Relaxed structures from a DFT study of Mo(NH)Br adsorbed on Mo/N-terminated β-Mo2N(001)

They can include metastable forms and reference structures, such as a clean host or a free molecule. Learned potentials proposed many of the starting structures, and made any amorphous part.

A slab (BrHMo73N37), relaxed in rev-vdW-DF2 with the first 72 atoms held:
112
Lattice="12.0037 0 0 -3.0009 9.0027 0 0 0 27.5" pbc="T T F"
Mo 1.511 1.5 6
Mo 7.512 1.5 6
Mo -1.49 4.501 6
Mo 4.511 4.501 6
Mo 1.51 7.502 6
Mo 7.512 7.502 6
N 0.01 0 6.094
N 6.012 0 6.094
N 3.011 3.001 6.094
N 9.013 3.001 6.094
N 0.01 6.002 6.094
N 6.012 6.002 6.094
Mo 4.511 1.5 6.189
Mo 10.513 1.5 6.189
Mo 1.511 4.501 6.189
Mo 7.512 4.501 6.189
Mo -1.49 7.502 6.189
Mo 4.511 7.502 6.189
Mo 3.011 0 7.997
Mo 9.013 0 7.997
Mo 0.01 3.001 7.997
Mo 6.012 3.001 7.997
Mo 3.011 6.002 7.997
Mo 9.013 6.002 7.997
N 1.511 1.5 8.091
N 7.512 1.5 8.091
N -1.49 4.501 8.091
N 4.511 4.501 8.091
N 1.51 7.502 8.091
N 7.512 7.502 8.091
Mo 0.01 0 8.185
Mo 6.012 0 8.185
Mo 3.011 3.001 8.185
Mo 9.013 3.001 8.185
Mo 0.01 6.002 8.185
Mo 6.012 6.002 8.185
Mo 4.511 1.5 9.993
Mo 10.513 1.5 9.993
Mo 1.511 4.501 9.993
Mo 7.512 4.501 9.993
Mo -1.49 7.502 9.993
Mo 4.511 7.502 9.993
N 3.011 0 10.088
N 9.013 0 10.088
N 0.01 3.001 10.088
N 6.012 3.001 10.088
N 3.011 6.002 10.088
N 9.013 6.002 10.088
Mo 1.511 1.5 10.182
Mo 7.512 1.5 10.182
Mo -1.49 4.501 10.182
Mo 4.511 4.501 10.182
Mo 1.51 7.502 10.182
Mo 7.512 7.502 10.182
Mo 0.01 0 11.99
Mo 6.012 0 11.99
Mo 3.011 3.001 11.99
Mo 9.013 3.001 11.99
Mo 0.01 6.002 11.99
Mo 6.012 6.002 11.99
N 4.511 1.5 12.084
N 10.513 1.5 12.084
N 1.511 4.501 12.084
N 7.512 4.501 12.084
N -1.49 7.502 12.084
N 4.511 7.502 12.084
Mo 3.011 0 12.178
Mo 9.013 0 12.178
Mo 0.01 3.001 12.178
Mo 6.012 3.001 12.178
Mo 3.011 6.002 12.178
Mo 9.013 6.002 12.178
N 6.026 5.983 14.046
N 0.013 0.003 14.054
Mo 7.521 1.468 14.127
N 2.997 3.014 14.056
N 9.017 2.997 14.05
Mo 4.482 4.503 14.13
N -0.002 6.024 14.051
N 3.025 8.993 14.055
Mo 1.52 1.522 14.159
Mo 4.509 1.499 14.239
Mo -1.501 4.51 14.153
Mo 7.564 4.541 14.249
Mo 1.526 7.519 14.156
Mo 7.527 7.49 14.152
Mo 10.513 1.496 14.257
Mo 1.513 4.522 14.255
Mo -1.532 7.472 14.256
Mo 4.508 7.485 14.251
Mo 0.006 3.001 15.981
Mo 9.05 3.007 16.043
Mo 0.009 5.96 16.039
Mo 3.008 6 15.982
Mo 6.009 6.042 16.035
Mo 9.006 5.994 15.979
Mo -0.015 8.987 16.043
Mo 6.01 8.996 15.978
Mo 8.97 8.996 16.047
Mo 5.897 0.103 16.127
Mo 3.124 2.895 16.129
Mo 6.026 3.005 16.063
N 1.447 1.52 16.27
N 7.577 1.466 16.251
N -1.499 4.51 16.348
N 4.495 4.555 16.256
N 1.51 7.453 16.271
N 7.52 7.487 16.347
Mo 4.548 1.536 17.915
N 5.861 2.843 18.099
Br -0.141 8.858 18.733
H 6.365 3.342 18.837

A slab (BrHMo73N37), relaxed in rev-vdW-DF2 with the first 72 atoms held:
112
Lattice="12.0037 0 0 -3.0009 9.0027 0 0 0 27.5" pbc="T T F"
Mo 1.511 1.5 6
Mo 7.512 1.5 6
Mo -1.49 4.501 6
Mo 4.511 4.501 6
Mo 1.51 7.502 6
Mo 7.512 7.502 6
N 0.01 0 6.094
N 6.012 0 6.094
N 3.011 3.001 6.094
N 9.013 3.001 6.094
N 0.01 6.002 6.094
N 6.012 6.002 6.094
Mo 4.511 1.5 6.189
Mo 10.513 1.5 6.189
Mo 1.511 4.501 6.189
Mo 7.512 4.501 6.189
Mo -1.49 7.502 6.189
Mo 4.511 7.502 6.189
Mo 3.011 0 7.997
Mo 9.013 0 7.997
Mo 0.01 3.001 7.997
Mo 6.012 3.001 7.997
Mo 3.011 6.002 7.997
Mo 9.013 6.002 7.997
N 1.511 1.5 8.091
N 7.512 1.5 8.091
N -1.49 4.501 8.091
N 4.511 4.501 8.091
N 1.51 7.502 8.091
N 7.512 7.502 8.091
Mo 0.01 0 8.185
Mo 6.012 0 8.185
Mo 3.011 3.001 8.185
Mo 9.013 3.001 8.185
Mo 0.01 6.002 8.185
Mo 6.012 6.002 8.185
Mo 4.511 1.5 9.993
Mo 10.513 1.5 9.993
Mo 1.511 4.501 9.993
Mo 7.512 4.501 9.993
Mo -1.49 7.502 9.993
Mo 4.511 7.502 9.993
N 3.011 0 10.088
N 9.013 0 10.088
N 0.01 3.001 10.088
N 6.012 3.001 10.088
N 3.011 6.002 10.088
N 9.013 6.002 10.088
Mo 1.511 1.5 10.182
Mo 7.512 1.5 10.182
Mo -1.49 4.501 10.182
Mo 4.511 4.501 10.182
Mo 1.51 7.502 10.182
Mo 7.512 7.502 10.182
Mo 0.01 0 11.99
Mo 6.012 0 11.99
Mo 3.011 3.001 11.99
Mo 9.013 3.001 11.99
Mo 0.01 6.002 11.99
Mo 6.012 6.002 11.99
N 4.511 1.5 12.084
N 10.513 1.5 12.084
N 1.511 4.501 12.084
N 7.512 4.501 12.084
N -1.49 7.502 12.084
N 4.511 7.502 12.084
Mo 3.011 0 12.178
Mo 9.013 0 12.178
Mo 0.01 3.001 12.178
Mo 6.012 3.001 12.178
Mo 3.011 6.002 12.178
Mo 9.013 6.002 12.178
N 6.012 -0.001 14.02
N 3.007 3.008 14.039
N 0.009 0.004 14.058
Mo 7.503 1.488 14.109
N 9.013 3.003 14.052
Mo 4.516 4.476 14.149
N -0.006 6.013 14.05
N 6.021 5.993 14.055
Mo 1.511 7.528 14.121
Mo 1.53 1.502 14.15
Mo 4.514 1.491 14.243
Mo -1.503 4.509 14.162
Mo 1.501 4.524 14.25
Mo 7.554 4.543 14.241
Mo -1.537 7.473 14.244
Mo 7.524 7.494 14.164
Mo 10.511 1.506 14.267
Mo 4.509 7.487 14.251
Mo -0.008 3.011 15.975
Mo -0.006 5.992 16.044
Mo 3.006 6.006 15.971
Mo 6.007 6.033 16.047
Mo 9.007 6.005 15.989
Mo 6.023 9.002 15.972
Mo 3.125 0.133 16.121
Mo 5.893 2.876 16.13
Mo 3.007 3.006 16.097
Mo 9.026 3.025 16.051
Mo 8.979 9.001 16.055
Mo 5.987 0.014 16.154
N 7.568 1.502 16.225
N 1.486 7.462 16.247
N 1.443 1.512 16.264
N 4.517 4.556 16.271
N -1.505 4.522 16.354
N 7.517 7.492 16.357
Mo 4.568 1.498 17.981
N 5.849 0.155 18.193
Br 2.866 3.17 18.802
H 3.282 8.646 18.967

A slab (BrHMo73N37), relaxed in rev-vdW-DF2 with the first 72 atoms held:
112
Lattice="12.0037 0 0 -3.0009 9.0027 0 0 0 27.5" pbc="T T F"
Mo 1.511 1.5 6
Mo 7.512 1.5 6
Mo -1.49 4.501 6
Mo 4.511 4.501 6
Mo 1.51 7.502 6
Mo 7.512 7.502 6
N 0.01 0 6.094
N 6.012 0 6.094
N 3.011 3.001 6.094
N 9.013 3.001 6.094
N 0.01 6.002 6.094
N 6.012 6.002 6.094
Mo 4.511 1.5 6.189
Mo 10.513 1.5 6.189
Mo 1.511 4.501 6.189
Mo 7.512 4.501 6.189
Mo -1.49 7.502 6.189
Mo 4.511 7.502 6.189
Mo 3.011 0 7.997
Mo 9.013 0 7.997
Mo 0.01 3.001 7.997
Mo 6.012 3.001 7.997
Mo 3.011 6.002 7.997
Mo 9.013 6.002 7.997
N 1.511 1.5 8.091
N 7.512 1.5 8.091
N -1.49 4.501 8.091
N 4.511 4.501 8.091
N 1.51 7.502 8.091
N 7.512 7.502 8.091
Mo 0.01 0 8.185
Mo 6.012 0 8.185
Mo 3.011 3.001 8.185
Mo 9.013 3.001 8.185
Mo 0.01 6.002 8.185
Mo 6.012 6.002 8.185
Mo 4.511 1.5 9.993
Mo 10.513 1.5 9.993
Mo 1.511 4.501 9.993
Mo 7.512 4.501 9.993
Mo -1.49 7.502 9.993
Mo 4.511 7.502 9.993
N 3.011 0 10.088
N 9.013 0 10.088
N 0.01 3.001 10.088
N 6.012 3.001 10.088
N 3.011 6.002 10.088
N 9.013 6.002 10.088
Mo 1.511 1.5 10.182
Mo 7.512 1.5 10.182
Mo -1.49 4.501 10.182
Mo 4.511 4.501 10.182
Mo 1.51 7.502 10.182
Mo 7.512 7.502 10.182
Mo 0.01 0 11.99
Mo 6.012 0 11.99
Mo 3.011 3.001 11.99
Mo 9.013 3.001 11.99
Mo 0.01 6.002 11.99
Mo 6.012 6.002 11.99
N 4.511 1.5 12.084
N 10.513 1.5 12.084
N 1.511 4.501 12.084
N 7.512 4.501 12.084
N -1.49 7.502 12.084
N 4.511 7.502 12.084
Mo 3.011 0 12.178
Mo 9.013 0 12.178
Mo 0.01 3.001 12.178
Mo 6.012 3.001 12.178
Mo 3.011 6.002 12.178
Mo 9.013 6.002 12.178
N 3.006 3.005 14.042
Mo 4.43 4.579 14.045
N 0.013 6.011 14.05
N 6.009 6.014 14.04
N 6.011 0.021 14.051
N 9.015 2.98 14.06
Mo -1.496 4.499 14.109
N -2.972 8.983 14.064
Mo 4.457 1.448 14.247
Mo 1.538 1.467 14.16
Mo 7.511 1.512 14.173
Mo 10.517 1.482 14.244
Mo 7.555 4.533 14.237
Mo 7.57 7.447 14.169
Mo 1.529 7.534 14.175
Mo 1.504 4.516 14.255
Mo -1.451 7.522 14.255
Mo 4.495 7.512 14.275
Mo 0.015 2.939 15.959
Mo 2.949 3.006 16.035
Mo 5.908 3.101 15.998
Mo 0.034 6.004 16.045
Mo 2.99 6.003 15.984
Mo 5.993 6.021 16.029
Mo 6.109 8.944 15.99
Mo 0.004 8.987 15.997
Mo 5.977 0 16.126
Mo 9.029 3.088 16.14
Mo 8.929 5.832 16.104
Mo 8.99 8.999 16.055
N -1.347 4.474 16.239
N 4.433 4.546 16.247
N 7.697 1.316 16.346
N 1.525 1.459 16.348
N 1.49 7.5 16.337
N 7.56 7.422 16.36
N 8.361 4.325 17.714
Mo 7.132 2.63 17.831
H 9.042 4.425 18.486
Br 5.987 0.463 18.822

A slab (BrHMo73N37), relaxed in rev-vdW-DF2 with the first 72 atoms held:
112
Lattice="12.0037 0 0 -3.0009 9.0027 0 0 0 27.5" pbc="T T F"
Mo 1.511 1.5 6
Mo 7.512 1.5 6
Mo -1.49 4.501 6
Mo 4.511 4.501 6
Mo 1.51 7.502 6
Mo 7.512 7.502 6
N 0.01 0 6.094
N 6.012 0 6.094
N 3.011 3.001 6.094
N 9.013 3.001 6.094
N 0.01 6.002 6.094
N 6.012 6.002 6.094
Mo 4.511 1.5 6.189
Mo 10.513 1.5 6.189
Mo 1.511 4.501 6.189
Mo 7.512 4.501 6.189
Mo -1.49 7.502 6.189
Mo 4.511 7.502 6.189
Mo 3.011 0 7.997
Mo 9.013 0 7.997
Mo 0.01 3.001 7.997
Mo 6.012 3.001 7.997
Mo 3.011 6.002 7.997
Mo 9.013 6.002 7.997
N 1.511 1.5 8.091
N 7.512 1.5 8.091
N -1.49 4.501 8.091
N 4.511 4.501 8.091
N 1.51 7.502 8.091
N 7.512 7.502 8.091
Mo 0.01 0 8.185
Mo 6.012 0 8.185
Mo 3.011 3.001 8.185
Mo 9.013 3.001 8.185
Mo 0.01 6.002 8.185
Mo 6.012 6.002 8.185
Mo 4.511 1.5 9.993
Mo 10.513 1.5 9.993
Mo 1.511 4.501 9.993
Mo 7.512 4.501 9.993
Mo -1.49 7.502 9.993
Mo 4.511 7.502 9.993
N 3.011 0 10.088
N 9.013 0 10.088
N 0.01 3.001 10.088
N 6.012 3.001 10.088
N 3.011 6.002 10.088
N 9.013 6.002 10.088
Mo 1.511 1.5 10.182
Mo 7.512 1.5 10.182
Mo -1.49 4.501 10.182
Mo 4.511 4.501 10.182
Mo 1.51 7.502 10.182
Mo 7.512 7.502 10.182
Mo 0.01 0 11.99
Mo 6.012 0 11.99
Mo 3.011 3.001 11.99
Mo 9.013 3.001 11.99
Mo 0.01 6.002 11.99
Mo 6.012 6.002 11.99
N 4.511 1.5 12.084
N 10.513 1.5 12.084
N 1.511 4.501 12.084
N 7.512 4.501 12.084
N -1.49 7.502 12.084
N 4.511 7.502 12.084
Mo 3.011 0 12.178
Mo 9.013 0 12.178
Mo 0.01 3.001 12.178
Mo 6.012 3.001 12.178
Mo 3.011 6.002 12.178
Mo 9.013 6.002 12.178
N 3.014 2.996 14.045
N 9.018 2.983 14.028
N 6.005 0.006 14.066
Mo -1.49 4.481 14.132
Mo 4.514 4.493 14.083
N 0.009 5.994 14.052
N 6.006 6.003 14.06
Mo 7.475 7.491 14.145
N -2.971 8.987 14.055
Mo 1.525 1.5 14.165
Mo 7.501 1.535 14.166
Mo 10.527 1.473 14.248
Mo 7.496 4.469 14.235
Mo 1.493 7.52 14.165
Mo -1.417 7.556 14.232
Mo 4.491 1.483 14.264
Mo 1.509 4.5 14.257
Mo 4.537 7.51 14.27
Mo 3.018 0.006 15.987
Mo 0.015 2.997 15.982
Mo 2.941 2.97 16.044
Mo 0.072 6.011 16.049
Mo 2.987 6.03 15.966
Mo 9.012 5.981 16.023
Mo -2.995 9.001 16.044
Mo 6.023 8.993 15.999
Mo 8.946 2.946 16.103
Mo 6.061 3.155 16.1
N 4.387 4.522 16.148
Mo 6.115 5.92 16.145
Mo 3.039 8.988 16.056
N 7.489 1.446 16.343
N -1.403 4.487 16.251
N 7.507 7.563 16.317
N 1.496 1.462 16.356
N 1.507 7.541 16.358
N 6.327 4.578 17.829
Mo 8.247 4.574 17.869
H 5.618 4.539 18.569
Br 9.681 4.667 19.829
